Relaxed point defects in Tl4SnTe3 (I4/mcm)

Each is one defect in a periodic cell, named by the atoms that it adds and removes. Nearby atoms may have rearranged, and its site needn't be the most stable one. Unless it was free, the lattice is the bulk crystal's, which may come from another functional.

One interstitial Sn atom (Sn9Te24Tl32, charge +3, atomic moments summing to 0.7 μB), loosely relaxed in r2SCAN+rVV10:
65
Lattice="-8.8232 -8.8232 0 8.8232 -8.8232 0 0 0 13.0418" pbc="T T T"
Te -2.821 -7.511 0.038
Te -1.508 -2.997 0.001
Sn -8.696 -8.762 0.131
Tl -3.537 -10.914 1.802
Tl -1.292 -14.538 2.013
Tl 1.214 -11.998 1.975
Tl 5.728 -10.011 2.049
Tl 3.072 -7.654 2.018
Tl -5.569 -7.475 1.983
Tl -1.375 -5.592 2.087
Tl 1.275 -3.149 2.065
Te 4.394 -12.99 2.967
Te 8.812 -8.811 3.143
Te 0.097 -8.954 3.377
Te 4.347 -4.554 3.395
Sn -2.697 -8.859 3.766
Tl 1.31 -14.58 4.434
Tl 3.171 -10.146 4.408
Tl -5.925 -9.986 4.381
Tl 1.214 -5.715 4.37
Tl -1.21 -3 4.431
Tl -1.21 -12.164 4.455
Tl 5.701 -7.591 4.451
Tl -3.751 -6.37 4.95
Te -2.955 -10.242 6.344
Sn 4.235 -4.386 6.369
Te -1.395 -14.781 6.518
Te 5.744 -10.386 6.525
Te 2.946 -7.326 6.522
Te 1.493 -3.013 6.483
Te 1.511 -11.811 6.576
Sn 0.1 -8.721 6.583
Te -1.197 -5.96 6.599
Sn -0.039 -17.587 6.715
Te -6.102 -7.564 6.656
Sn 4.267 -12.898 6.822
Tl -1.379 -12.033 8.564
Tl -5.723 -10.17 8.624
Tl -3.101 -7.56 8.555
Tl 5.562 -7.412 8.604
Tl -1.246 -3.196 8.575
Tl 1.195 -14.501 8.657
Tl 3.073 -10.004 8.684
Tl 1.343 -5.733 8.731
Te 0.03 -17.615 9.711
Te -4.393 -4.418 9.663
Te -0.07 -8.844 9.829
Te 4.378 -4.486 9.832
Tl -1.275 -14.584 10.94
Tl 1.307 -11.986 10.918
Tl -3.187 -10.087 10.923
Tl 5.898 -9.95 10.897
Tl -5.659 -7.463 10.88
Tl -1.31 -5.746 10.936
Tl 3.077 -7.653 10.999
Tl 1.204 -3.142 10.973
Sn 4.248 -4.663 12.777
Te -1.353 -11.714 12.931
Sn -0.144 -8.882 12.936
Te 1.345 -14.793 12.987
Sn 4.509 -13.061 12.993
Te 3.064 -10.423 12.995
Te -5.978 -10.152 13.028
Te 5.74 -7.295 13.01
Te 1.459 -5.838 13.025

One interstitial Sn atom (Sn9Te24Tl32, charge +1, atomic moments summing to 0.5 μB), relaxed in r2SCAN+rVV10:
65
Lattice="-8.8232 -8.8232 0 8.8232 -8.8232 0 0 0 13.0418" pbc="T T T"
Sn 4.319 -4.562 0.003
Te -5.928 -10.159 0.064
Sn -8.752 -8.787 0.111
Sn -5.036 -6.25 1.373
Tl 1.189 -11.854 2.005
Tl -3.103 -10.202 2.015
Tl 5.619 -10.088 2.013
Tl 3.029 -7.639 2.001
Tl -1.182 -5.775 1.999
Tl -1.33 -14.463 2.089
Tl 1.308 -3.162 2.082
Tl -6.099 -8.546 3.028
Te 4.354 -4.586 2.976
Te 8.546 -8.828 3.113
Te 0.033 -8.851 3.34
Te 4.398 -12.999 3.447
Tl -3.063 -7.617 4.342
Tl 1.309 -14.363 4.396
Tl -1.25 -11.893 4.429
Tl 5.618 -7.587 4.397
Tl -1.252 -3.129 4.378
Tl 3.119 -10.045 4.462
Tl 1.249 -5.698 4.489
Tl -5.284 -10.916 4.759
Sn -0.004 -8.877 6.443
Te -5.79 -7.304 6.413
Sn -4.353 -4.575 6.44
Te -1.521 -14.67 6.465
Te 1.377 -11.7 6.496
Te 5.941 -10.25 6.514
Te -2.745 -10.102 6.538
Te 3.052 -7.271 6.549
Te -1.557 -5.861 6.51
Te 1.199 -2.906 6.606
Sn -0.091 -0.107 6.59
Sn 4.526 -4.637 6.68
Tl 1.261 -14.544 8.494
Tl -5.698 -10.059 8.473
Tl -1.279 -11.965 8.606
Tl 3.201 -10.176 8.605
Tl 5.647 -7.54 8.56
Tl 1.278 -5.676 8.607
Tl -1.346 -3.188 8.632
Tl -3.105 -7.555 8.663
Te -8.739 -8.769 9.633
Te 4.364 -4.438 9.619
Te 0.049 -8.847 9.799
Te -4.435 -4.455 9.778
Tl -1.349 -14.596 10.82
Tl 1.24 -12.055 10.882
Tl -3.243 -10.199 10.911
Tl 5.978 -9.87 10.906
Tl 3.124 -7.601 10.872
Tl -5.725 -7.529 10.917
Tl -1.171 -5.741 10.882
Tl 1.321 -3.05 10.933
Sn 4.618 -12.827 12.63
Sn -0.027 -8.961 12.799
Te -1.408 -11.76 12.94
Te 2.998 -10.379 12.921
Te -2.708 -7.598 12.911
Te 1.19 -14.786 12.976
Te 5.776 -7.27 12.99
Te 1.472 -5.854 12.957
Te -1.41 -3.007 12.998

Te in place of one Tl atom (Sn8Te25Tl31, charge +1), loosely relaxed in r2SCAN+rVV10:
64
Lattice="-8.8232 -8.8232 0 8.8232 -8.8232 0 0 0 13.0418" pbc="T T T"
Te 5.731 -7.343 0.018
Te -1.371 -2.865 0.029
Te 1.542 -14.583 0.115
Te 3.031 -10.369 0.13
Sn -8.699 -8.937 0.14
Tl -1.249 -14.49 2.054
Te 1.226 -11.352 2.071
Tl -3.216 -10.236 2.114
Tl -5.659 -7.586 2.131
Tl 3.148 -7.471 2.091
Tl -1.398 -5.588 2.052
Tl 1.367 -3.248 2.051
Tl 5.762 -10.123 2.167
Te 0.005 -9.012 3.021
Te -8.739 -8.866 3.122
Te 4.39 -4.42 3.385
Te -4.276 -4.419 3.455
Tl 1.411 -14.257 4.329
Tl 5.726 -7.562 4.434
Tl -1.115 -3.055 4.428
Tl -1.306 -12.073 4.477
Tl 3.228 -10.235 4.459
Tl -5.724 -10.111 4.452
Tl -3.107 -7.548 4.458
Tl 1.243 -5.733 4.486
Te -5.796 -7.28 6.441
Sn -4.234 -4.479 6.446
Sn 4.302 -4.488 6.43
Te -1.361 -14.786 6.521
Te 5.984 -10.255 6.495
Te -2.854 -10.242 6.516
Te 3.062 -7.277 6.52
Te 1.526 -3.043 6.539
Sn -0.03 -17.583 6.593
Te 1.355 -11.669 6.58
Sn -0.081 -8.971 6.645
Te -1.505 -5.822 6.583
Tl 1.357 -14.429 8.549
Tl -1.43 -12.118 8.643
Tl 3.21 -10.113 8.608
Tl -5.713 -10.034 8.564
Tl 5.653 -7.494 8.573
Tl 1.264 -5.799 8.648
Tl -1.246 -3.116 8.605
Tl -3.168 -7.508 8.656
Te -8.776 -8.816 9.62
Te -0.049 -8.859 9.668
Te 4.35 -4.503 9.853
Te 4.365 -13.164 9.983
Tl -3.222 -10.121 10.892
Tl 3.155 -7.533 10.945
Tl -5.764 -7.45 10.94
Tl -1.356 -5.602 10.914
Tl 1.331 -3.21 10.94
Tl -1.183 -14.711 10.986
Tl 1.149 -11.932 11.018
Tl 5.881 -9.963 10.958
Sn -0.236 -8.651 12.895
Sn 4.45 -4.465 12.874
Sn 4.319 -13.223 12.987
Te -1.773 -11.947 12.956
Te -5.928 -10.224 13.026
Te -2.959 -7.423 12.989
Te 1.262 -6.049 12.986

Te in place of one Sn atom (Sn7Te25Tl32, charge +1, atomic moments summing to 0.6 μB), relaxed in r2SCAN+rVV10:
64
Lattice="-8.8232 -8.8232 0 8.8232 -8.8232 0 0 0 13.0418" pbc="T T T"
Te 1.498 -14.731 0.005
Te 5.632 -7.227 0.018
Sn 4.32 -13.179 0.116
Te -1.343 -2.769 0.07
Te -8.762 -8.839 0.358
Tl -1.333 -14.448 2.038
Tl -5.543 -7.594 2.039
Tl 1.183 -11.786 2.083
Tl -3.122 -10.275 2.105
Tl 5.566 -10.039 2.057
Tl 2.942 -7.619 2.075
Tl -1.281 -5.661 2.053
Tl 1.38 -3.148 2.116
Te -4.346 -4.376 3.098
Te 0.001 -17.608 3.168
Te 4.39 -4.461 3.346
Te -0.06 -8.848 3.376
Tl 1.489 -14.328 4.389
Tl -5.639 -10.131 4.42
Tl -3.08 -7.609 4.434
Tl 5.613 -7.544 4.442
Tl -1.303 -3.063 4.377
Tl -1.283 -12.019 4.465
Tl 3.159 -10.188 4.465
Tl 1.195 -5.701 4.454
Sn -0.041 -8.934 6.427
Sn 4.247 -4.443 6.389
Te -1.348 -14.802 6.471
Te 1.333 -11.679 6.539
Te 5.745 -10.392 6.51
Te -2.938 -10.287 6.501
Te -5.946 -7.433 6.517
Te 2.955 -7.318 6.523
Te -1.533 -5.815 6.534
Te 1.543 -3.013 6.491
Sn 0.116 -17.465 6.628
Sn -4.26 -4.393 6.691
Tl 5.625 -7.477 8.548
Tl 1.306 -14.452 8.604
Tl -1.424 -12.135 8.583
Tl -5.652 -10.109 8.582
Tl 3.13 -10.089 8.606
Tl -3.083 -7.594 8.649
Tl 1.215 -5.766 8.646
Tl -1.201 -3.059 8.566
Te 0.038 -17.569 9.56
Te -4.377 -4.432 9.691
Te -0.057 -8.769 9.893
Te 4.379 -4.496 9.873
Tl 1.233 -11.922 10.908
Tl -3.141 -10.2 10.933
Tl -5.65 -7.542 10.926
Tl 1.315 -3.079 10.947
Tl -1.239 -14.661 11.008
Tl 5.786 -9.976 10.97
Tl 3.11 -7.564 10.956
Tl -1.308 -5.585 10.963
Sn -0.162 -8.819 12.902
Sn 4.293 -4.493 12.904
Te -1.322 -11.71 13.018
Te -5.686 -10.391 13.038
Te 3.068 -10.415 12.999
Te -2.888 -7.413 13.005
Te 1.476 -5.766 13.011

Tl in place of one Te atom (Sn8Te23Tl33, charge +1), relaxed in r2SCAN+rVV10:
64
Lattice="-8.8232 -8.8232 0 8.8232 -8.8232 0 0 0 13.0418" pbc="T T T"
Te 1.416 -14.78 0.002
Te -5.871 -10.301 0.032
Te 5.782 -7.408 0.008
Sn -4.282 -13.179 0.104
Sn 4.312 -13.114 0.113
Sn -0.069 -8.734 0.122
Tl 1.41 -12.021 1.856
Tl 1.225 -3.226 2.023
Tl -1.299 -14.553 2.122
Tl -3.047 -10.128 2.124
Tl -5.687 -7.623 2.091
Tl 3.099 -7.406 2.115
Tl -1.444 -5.617 2.101
Tl 5.859 -10.06 2.204
Te 4.333 -13.18 3.122
Te 4.375 -4.458 3.123
Te -0.021 -8.823 3.155
Te 0.046 -0.053 3.356
Tl -1.095 -11.87 4.35
Tl 1.31 -14.429 4.422
Tl -5.641 -10.256 4.362
Tl 3.105 -10.102 4.402
Tl -3.167 -7.578 4.483
Tl 5.662 -7.543 4.487
Tl 1.204 -5.706 4.465
Tl -1.229 -3.134 4.483
Sn -8.747 -8.813 6.375
Te -1.475 -14.644 6.496
Te 1.421 -11.726 6.544
Te 5.775 -10.352 6.482
Te -2.858 -10.295 6.473
Te -5.948 -7.396 6.491
Te 3.004 -7.269 6.531
Te -1.509 -5.861 6.534
Te 1.419 -2.899 6.508
Sn -4.343 -13.258 6.641
Sn 4.418 -13.166 6.648
Sn -0.057 -8.843 6.639
Tl 5.705 -7.56 8.516
Tl 1.265 -14.544 8.611
Tl -5.717 -10.05 8.574
Tl 3.039 -9.983 8.645
Tl -3.122 -7.591 8.612
Tl 1.191 -5.71 8.58
Tl -1.245 -3.093 8.573
Tl -1.197 -11.913 8.706
Te 4.348 -13.24 9.658
Te -0.033 -8.792 9.672
Te 4.403 -4.435 9.656
Te -8.767 -8.861 9.927
Tl -1.315 -14.598 10.924
Tl 5.8 -10.005 10.87
Tl 3.177 -7.273 10.887
Tl -1.364 -5.637 10.909
Tl -3.162 -10.122 10.967
Tl -5.625 -7.496 10.952
Tl 1.357 -3.237 10.979
Tl 1.52 -12.14 11.107
Sn -8.746 -8.895 12.94
Te -1.537 -11.9 13.013
Tl 3.048 -9.851 13.025
Te -2.843 -7.449 13.006
Te 1.273 -5.98 12.998
Te -1.543 -2.912 13.023

Tl in place of one Te atom (Sn8Te23Tl33, charge +3), relaxed in r2SCAN+rVV10:
64
Lattice="-8.8232 -8.8232 0 8.8232 -8.8232 0 0 0 13.0418" pbc="T T T"
Te 1.526 -14.613 0.007
Te -1.53 -11.871 0.001
Te -5.718 -10.466 0.015
Te 3.025 -10.308 0.028
Te -2.972 -7.388 0.02
Te -1.278 -2.793 0.016
Sn 0.005 -8.707 0.149
Te 6.164 -7.539 0.141
Tl 3.165 -7.591 2.014
Tl -1.399 -14.183 2.144
Tl 1.336 -11.9 2.124
Tl 5.469 -10.467 2.106
Tl -3.133 -10.127 2.083
Tl -5.641 -7.56 2.062
Tl -1.344 -5.65 2.064
Tl 1.347 -3.275 2.067
Tl 8.159 -8.575 2.888
Te -4.368 -13.269 3.14
Te 0.004 -8.73 3.127
Te 4.322 -13.318 3.388
Tl -1.19 -11.73 4.446
Tl -5.61 -10.287 4.431
Tl 1.292 -14.465 4.458
Tl 3.059 -10.076 4.463
Tl -3.092 -7.628 4.471
Tl 1.349 -5.704 4.458
Tl -1.277 -3.255 4.463
Tl 5.466 -7.436 4.555
Sn 4.338 -13.128 6.449
Te 5.76 -10.379 6.419
Te -1.557 -14.569 6.527
Te 1.513 -11.878 6.517
Te -3.054 -10.346 6.513
Te -5.969 -7.452 6.518
Te -1.385 -5.936 6.509
Te 1.275 -2.777 6.549
Sn -8.644 -8.852 6.642
Te 2.912 -7.428 6.562
Sn -4.245 -13.225 6.686
Sn 0.03 -8.701 6.671
Tl -1.262 -11.931 8.623
Tl -5.605 -10.182 8.632
Tl 3.129 -10.123 8.627
Tl 5.746 -7.644 8.568
Tl -3.236 -7.431 8.589
Tl 1.242 -5.615 8.578
Tl -1.412 -3.155 8.597
Tl 1.312 -14.491 8.659
Te -8.814 -8.812 9.691
Te 0.039 -8.703 9.655
Te 4.48 -4.498 9.72
Te -4.484 -4.497 9.885
Tl -1.31 -14.519 10.927
Tl -2.982 -9.982 10.942
Tl 3.171 -7.47 10.911
Tl 1.378 -3.232 10.939
Tl 1.24 -11.909 10.974
Tl 5.628 -10.145 11.007
Tl -5.709 -7.624 10.975
Tl -1.288 -5.675 10.953
Sn -0.027 -0.104 12.69
Sn 4.241 -13.317 12.881
Sn -4.328 -13.143 13.04
Te 1.364 -5.97 13.026

Tl in place of one Te atom (Sn8Te23Tl33, charge -1), relaxed in r2SCAN+rVV10:
64
Lattice="-8.8232 -8.8232 0 8.8232 -8.8232 0 0 0 13.0418" pbc="T T T"
Te -5.932 -10.232 0.025
Te -3.147 -7.263 0.021
Te 5.777 -7.239 -0.001
Te -1.467 -3.006 0.04
Sn -4.319 -13.179 0.119
Sn 4.429 -13.098 0.135
Tl 1.227 -12.035 1.843
Tl 5.636 -10.062 1.988
Tl 3.043 -7.593 1.996
Tl -1.286 -14.585 2.144
Tl -2.932 -9.923 2.055
Tl -5.764 -7.577 2.075
Tl -1.238 -5.862 2.091
Tl 1.208 -3.07 2.099
Te -4.388 -13.189 3.108
Te 4.36 -13.164 3.142
Te 0.068 -8.886 3.393
Te -0.033 -0.078 3.379
Tl 1.297 -14.47 4.419
Tl -1.192 -11.916 4.394
Tl -5.569 -10.206 4.368
Tl 3.167 -10.156 4.396
Tl 5.602 -7.565 4.437
Tl 1.422 -5.595 4.411
Tl -1.373 -3.217 4.375
Tl -3.244 -7.452 4.481
Sn 0.071 -8.697 6.406
Sn -0.061 -0.132 6.379
Te -1.517 -14.676 6.526
Te 1.547 -11.84 6.539
Te -3.007 -10.334 6.477
Te 5.941 -10.26 6.526
Te 2.916 -7.399 6.547
Te -5.813 -7.264 6.545
Te -1.329 -5.974 6.504
Te 1.389 -2.873 6.471
Sn -4.258 -13.179 6.645
Sn 4.279 -13.209 6.663
Tl -3.141 -7.52 8.547
Tl -1.182 -11.895 8.617
Tl -5.738 -10.052 8.598
Tl 5.694 -7.589 8.616
Tl 1.318 -5.67 8.641
Tl -1.329 -3.237 8.621
Tl 1.242 -14.571 8.708
Tl 3.022 -10.023 8.695
Te -4.4 -13.176 9.631
Te 4.37 -13.242 9.672
Te 0.049 -8.822 9.898
Te -0.034 -0.069 9.931
Tl -1.339 -14.555 10.882
Tl 5.727 -10.084 11.028
Tl -3.032 -9.947 11.004
Tl -5.619 -7.483 10.958
Tl 3.197 -7.399 11.014
Tl -1.283 -5.827 10.981
Tl 1.293 -3.192 11.019
Tl 1.269 -12.085 11.156
Sn -8.767 -8.857 12.942
Sn 0.302 -8.926 12.902
Te 1.322 -14.811 13.003
Te -1.569 -11.872 13.028
Tl 3.082 -10.206 13.023
Te 1.327 -5.908 13.031

Tl in place of one Te atom (Sn8Te23Tl33, charge -3), relaxed in r2SCAN+rVV10:
64
Lattice="-8.8232 -8.8232 0 8.8232 -8.8232 0 0 0 13.0418" pbc="T T T"
Te -3.144 -7.248 0.016
Te 1.331 -5.901 0.047
Te -1.539 -11.874 0.06
Sn 0.332 -8.901 0.122
Sn 8.63 -8.872 0.127
Te -1.337 -2.904 0.096
Tl 5.287 -10.328 1.948
Tl 3.178 -7.607 1.949
Tl 1.384 -11.856 1.958
Tl -3.102 -9.979 2.023
Tl -1.273 -14.458 2.106
Tl -5.742 -7.609 2.092
Tl -1.357 -5.704 2.094
Tl 1.311 -3.064 2.104
Te -8.786 -8.858 3.165
Te 0.01 -8.793 3.174
Te 4.318 -13.266 3.41
Te -4.322 -13.184 3.41
Tl -1.413 -2.952 4.198
Tl -1.17 -11.806 4.328
Tl 5.756 -7.706 4.34
Tl 1.218 -14.463 4.437
Tl 3.012 -10.02 4.391
Tl 1.326 -5.596 4.406
Tl -5.621 -10.171 4.462
Tl -3.138 -7.548 4.46
Sn -4.248 -13.328 6.396
Sn 4.275 -13.25 6.431
Te -1.536 -14.656 6.533
Te 1.564 -11.814 6.538
Te -2.895 -10.246 6.532
Te 5.97 -10.214 6.54
Te -5.766 -7.256 6.537
Te 3.023 -7.307 6.507
Te -1.35 -5.966 6.529
Te 1.326 -2.868 6.509
Sn -0.07 -8.738 6.61
Sn -0.05 -0.143 6.669
Tl -1.237 -12 8.626
Tl -5.562 -10.235 8.608
Tl 3.118 -9.993 8.644
Tl -3.251 -7.427 8.604
Tl 1.327 -5.665 8.592
Tl -1.424 -3.253 8.649
Tl 1.275 -14.524 8.686
Tl 5.719 -7.538 8.738
Te 0.075 -8.764 9.623
Te 0.023 -0.048 9.707
Te -4.323 -13.206 9.928
Te -4.473 -4.505 9.878
Tl -1.201 -14.514 10.971
Tl 1.3 -11.965 11.01
Tl 5.585 -10.224 11.021
Tl -2.856 -9.888 11.014
Tl -5.745 -7.703 10.966
Tl 3.061 -7.48 10.963
Tl -1.23 -5.857 11.008
Tl 1.218 -3.166 11.001
Sn 4.157 -13.2 12.929
Sn -4.313 -13.12 12.942
Tl 3.01 -10.216 12.873
Te 1.461 -14.742 13.031
Te -5.754 -10.39 13.009
Te 5.934 -7.4 13.03

Tl in place of one Te atom (Sn8Te23Tl33, charge +2, atomic moments summing to 0.5 μB), relaxed in r2SCAN+rVV10:
64
Lattice="-8.8232 -8.8232 0 8.8232 -8.8232 0 0 0 13.0418" pbc="T T T"
Sn -4.328 -13.133 0.005
Te 3.03 -10.32 0.038
Te -2.963 -7.4 0.019
Te 1.387 -5.94 0.011
Te -1.318 -2.846 0.012
Sn 0 -8.699 0.145
Te 6.115 -7.51 0.126
Tl -5.649 -7.56 2.019
Tl 3.197 -7.567 2.027
Tl -1.417 -14.199 2.144
Tl 1.327 -11.926 2.113
Tl 5.549 -10.384 2.122
Tl -3.125 -10.131 2.076
Tl -1.347 -5.655 2.086
Tl 1.308 -3.164 2.061
Tl -0.282 -17.266 3.01
Te -4.379 -13.25 3.142
Te 0.005 -8.752 3.144
Te 4.327 -13.305 3.381
Tl -1.193 -11.731 4.447
Tl -5.621 -10.28 4.427
Tl 3.053 -10.077 4.441
Tl 1.346 -5.682 4.421
Tl 1.285 -14.445 4.479
Tl -3.119 -7.63 4.465
Tl 5.564 -7.54 4.531
Tl -1.302 -3.218 4.464
Sn 4.312 -13.159 6.435
Te -1.55 -14.602 6.53
Te 1.508 -11.865 6.524
Te -3.089 -10.375 6.513
Te 5.752 -10.388 6.463
Te -5.978 -7.444 6.505
Te 2.881 -7.43 6.546
Te -1.403 -5.949 6.502
Te 1.304 -2.843 6.506
Sn -8.707 -8.885 6.6
Sn -4.265 -13.252 6.657
Sn 0.043 -8.683 6.68
Tl -1.29 -11.971 8.617
Tl -5.659 -10.192 8.611
Tl 3.122 -10.105 8.63
Tl 5.728 -7.626 8.593
Tl -3.258 -7.446 8.584
Tl 1.255 -5.624 8.595
Tl -1.38 -3.164 8.594
Tl 1.298 -14.517 8.652
Te 8.812 -8.827 9.667
Te 0.021 -8.712 9.68
Te 4.46 -4.505 9.712
Te -4.47 -4.502 9.858
Tl -1.291 -14.565 10.942
Tl 1.242 -11.896 10.949
Tl -3.006 -9.99 10.913
Tl 1.346 -3.209 10.942
Tl 5.65 -10.126 11.008
Tl -5.765 -7.648 10.956
Tl 3.172 -7.484 10.951
Tl -1.291 -5.669 10.957
Sn 4.249 -13.301 12.864
Sn -0.058 -0.12 12.867
Te 1.528 -14.595 13.02
Te -1.516 -11.836 13.018
Te -5.714 -10.455 13.026

Tl in place of one Te atom (Sn8Te23Tl33, charge -2, atomic moments summing to 0.4 μB), relaxed in r2SCAN+rVV10:
64
Lattice="-8.8232 -8.8232 0 8.8232 -8.8232 0 0 0 13.0418" pbc="T T T"
Te -1.546 -11.875 0.037
Te 5.927 -7.377 0.007
Te -3.132 -7.243 0.002
Te 1.328 -5.879 0.028
Sn 0.29 -8.855 0.085
Sn 8.638 -8.861 0.134
Te -1.371 -2.909 0.089
Tl 1.341 -11.917 1.904
Tl 5.353 -10.294 1.948
Tl -3.054 -9.98 2.038
Tl 3.153 -7.553 1.98
Tl -1.309 -14.459 2.121
Tl -5.746 -7.625 2.08
Tl -1.354 -5.704 2.076
Tl 1.303 -3.074 2.092
Te 0.036 -8.822 3.153
Te 0.004 -0.049 3.158
Te -4.328 -13.188 3.379
Te 4.329 -13.235 3.407
Tl -1.343 -3.035 4.29
Tl 1.232 -14.494 4.412
Tl -1.136 -11.832 4.366
Tl -5.605 -10.179 4.448
Tl 3.03 -10.035 4.407
Tl 5.757 -7.717 4.358
Tl 1.325 -5.625 4.405
Tl -3.147 -7.524 4.464
Sn -4.245 -13.332 6.374
Sn 4.271 -13.238 6.424
Te -1.525 -14.679 6.522
Te 1.548 -11.825 6.545
Te -2.901 -10.252 6.496
Te 5.956 -10.235 6.531
Te -5.794 -7.261 6.534
Te 3.013 -7.313 6.515
Te -1.345 -5.961 6.536
Te 1.35 -2.867 6.516
Sn -0.045 -8.726 6.61
Sn -0.035 -0.136 6.67
Tl -1.262 -12.005 8.611
Tl -5.561 -10.21 8.598
Tl -3.246 -7.419 8.597
Tl 1.361 -5.635 8.611
Tl -1.417 -3.26 8.639
Tl 1.311 -14.519 8.713
Tl 3.111 -10.041 8.657
Tl 5.69 -7.559 8.688
Te 0.078 -8.773 9.646
Te 0.01 -0.044 9.7
Te 4.339 -13.286 9.899
Te -4.34 -13.207 9.901
Tl -1.239 -14.562 10.929
Tl 5.631 -10.183 11.044
Tl -2.875 -9.887 11.005
Tl -5.737 -7.693 10.978
Tl 3.106 -7.453 11.007
Tl -1.223 -5.844 10.988
Tl 1.211 -3.12 11.002
Tl 1.222 -11.978 11.076
Sn 4.183 -13.218 12.935
Sn -4.326 -13.102 12.927
Tl 3.006 -10.195 12.914
Te 1.438 -14.745 13.028
Te -5.761 -10.372 13.028

Sn in place of one Te atom (Sn9Te23Tl32, charge -2), relaxed in r2SCAN+rVV10:
64
Lattice="-8.8232 -8.8232 0 8.8232 -8.8232 0 0 0 13.0418" pbc="T T T"
Te -1.526 -11.854 0.047
Te -3.114 -7.274 0.025
Te 1.356 -5.92 0.012
Sn 0.321 -8.896 0.117
Te -1.373 -2.884 0.053
Tl 1.389 -11.903 2.038
Tl 5.374 -10.297 2.016
Tl -3.122 -10.011 2.03
Tl 3.175 -7.6 1.972
Tl -1.305 -14.447 2.097
Tl -5.769 -7.616 2.075
Tl -1.325 -5.701 2.057
Tl 1.275 -3.048 2.091
Te 0.038 -8.798 3.173
Te 4.336 -13.262 3.383
Te -4.338 -13.18 3.383
Te 0.025 -0.06 3.394
Tl -1.19 -11.796 4.345
Tl -1.351 -3.069 4.313
Tl 1.199 -14.514 4.429
Tl 3.036 -10.013 4.427
Tl 5.726 -7.646 4.357
Tl 1.352 -5.605 4.407
Tl -5.618 -10.15 4.468
Tl -3.116 -7.558 4.452
Sn -4.239 -13.287 6.382
Sn 4.266 -13.25 6.397
Sn -0.057 -0.133 6.425
Te -1.54 -14.647 6.527
Te 1.536 -11.825 6.514
Te 5.957 -10.214 6.526
Te -5.758 -7.26 6.53
Te 2.982 -7.329 6.53
Te -1.348 -5.952 6.528
Te 1.334 -2.863 6.519
Te -2.929 -10.275 6.551
Sn -0.026 -8.715 6.616
Tl -1.222 -11.987 8.614
Tl -5.605 -10.195 8.611
Tl 3.119 -10.05 8.607
Tl -3.231 -7.419 8.607
Tl 1.336 -5.642 8.623
Tl -1.43 -3.234 8.649
Tl 1.285 -14.558 8.677
Tl 5.728 -7.542 8.715
Te 0.073 -8.753 9.643
Te -4.337 -13.208 9.883
Te -4.486 -4.494 9.863
Te -0.003 -0.022 9.906
Tl -1.218 -14.48 10.948
Tl 1.308 -11.92 11.011
Tl 5.529 -10.199 11.023
Tl -2.884 -9.898 10.996
Tl -5.722 -7.686 10.989
Tl 3.095 -7.56 10.979
Tl -1.239 -5.83 11.01
Tl 1.222 -3.139 10.989
Sn 4.191 -13.219 12.917
Sn -4.325 -13.13 12.893
Sn 8.63 -8.859 12.928
Te 1.474 -14.701 13.028
Te -5.746 -10.407 13.021
Sn 2.978 -10.273 12.996
Te 5.956 -7.393 13.018

Sn in place of one Te atom (Sn9Te23Tl32, charge -1, atomic moments summing to 0.5 μB), relaxed in r2SCAN+rVV10:
64
Lattice="-8.8232 -8.8232 0 8.8232 -8.8232 0 0 0 13.0418" pbc="T T T"
Te -1.516 -11.857 0.028
Te 5.946 -7.393 0.012
Te -3.104 -7.259 0.021
Te 1.359 -5.904 0.004
Sn 0.274 -8.85 0.094
Te -1.395 -2.891 0.051
Tl 1.351 -11.942 1.965
Tl 5.427 -10.273 2.005
Tl -3.086 -10.006 2.039
Tl 3.144 -7.573 1.995
Tl -1.326 -14.451 2.112
Tl -5.795 -7.633 2.068
Tl -1.323 -5.7 2.064
Tl 1.264 -3.048 2.096
Te 0.048 -8.814 3.156
Te -4.337 -13.172 3.367
Te 4.327 -13.24 3.385
Te -0.008 -0.068 3.389
Tl 1.206 -14.516 4.426
Tl -1.156 -11.813 4.371
Tl 3.045 -10.039 4.44
Tl 5.718 -7.646 4.373
Tl 1.36 -5.608 4.408
Tl -1.325 -3.132 4.369
Tl -5.598 -10.153 4.463
Tl -3.128 -7.538 4.463
Sn -4.24 -13.282 6.372
Sn 4.255 -13.244 6.399
Sn -0.045 -0.131 6.413
Te -1.526 -14.657 6.528
Te 1.524 -11.835 6.54
Te -2.925 -10.286 6.512
Te 5.95 -10.225 6.51
Te -5.794 -7.253 6.535
Te 2.976 -7.33 6.532
Te -1.34 -5.951 6.536
Te 1.365 -2.864 6.516
Sn 0.007 -8.698 6.615
Tl -1.259 -11.984 8.623
Tl -5.597 -10.186 8.602
Tl 3.112 -10.056 8.624
Tl -3.228 -7.422 8.593
Tl 1.357 -5.619 8.626
Tl -1.424 -3.244 8.63
Tl 1.301 -14.573 8.717
Tl 5.712 -7.575 8.655
Te 0.081 -8.762 9.663
Te 4.344 -13.291 9.889
Te -4.363 -13.222 9.881
Te -0.01 -0.024 9.908
Tl -1.269 -14.534 10.923
Tl 1.261 -11.961 11.024
Tl 5.587 -10.175 11.023
Tl -2.895 -9.891 11
Tl -5.712 -7.689 10.994
Tl 3.162 -7.493 11.018
Tl -1.228 -5.827 10.986
Tl 1.219 -3.121 10.986
Sn 4.221 -13.252 12.915
Sn -4.329 -13.11 12.899
Sn 8.638 -8.858 12.929
Te 1.464 -14.694 13.015
Te -5.755 -10.394 13.031
Sn 2.964 -10.244 12.981
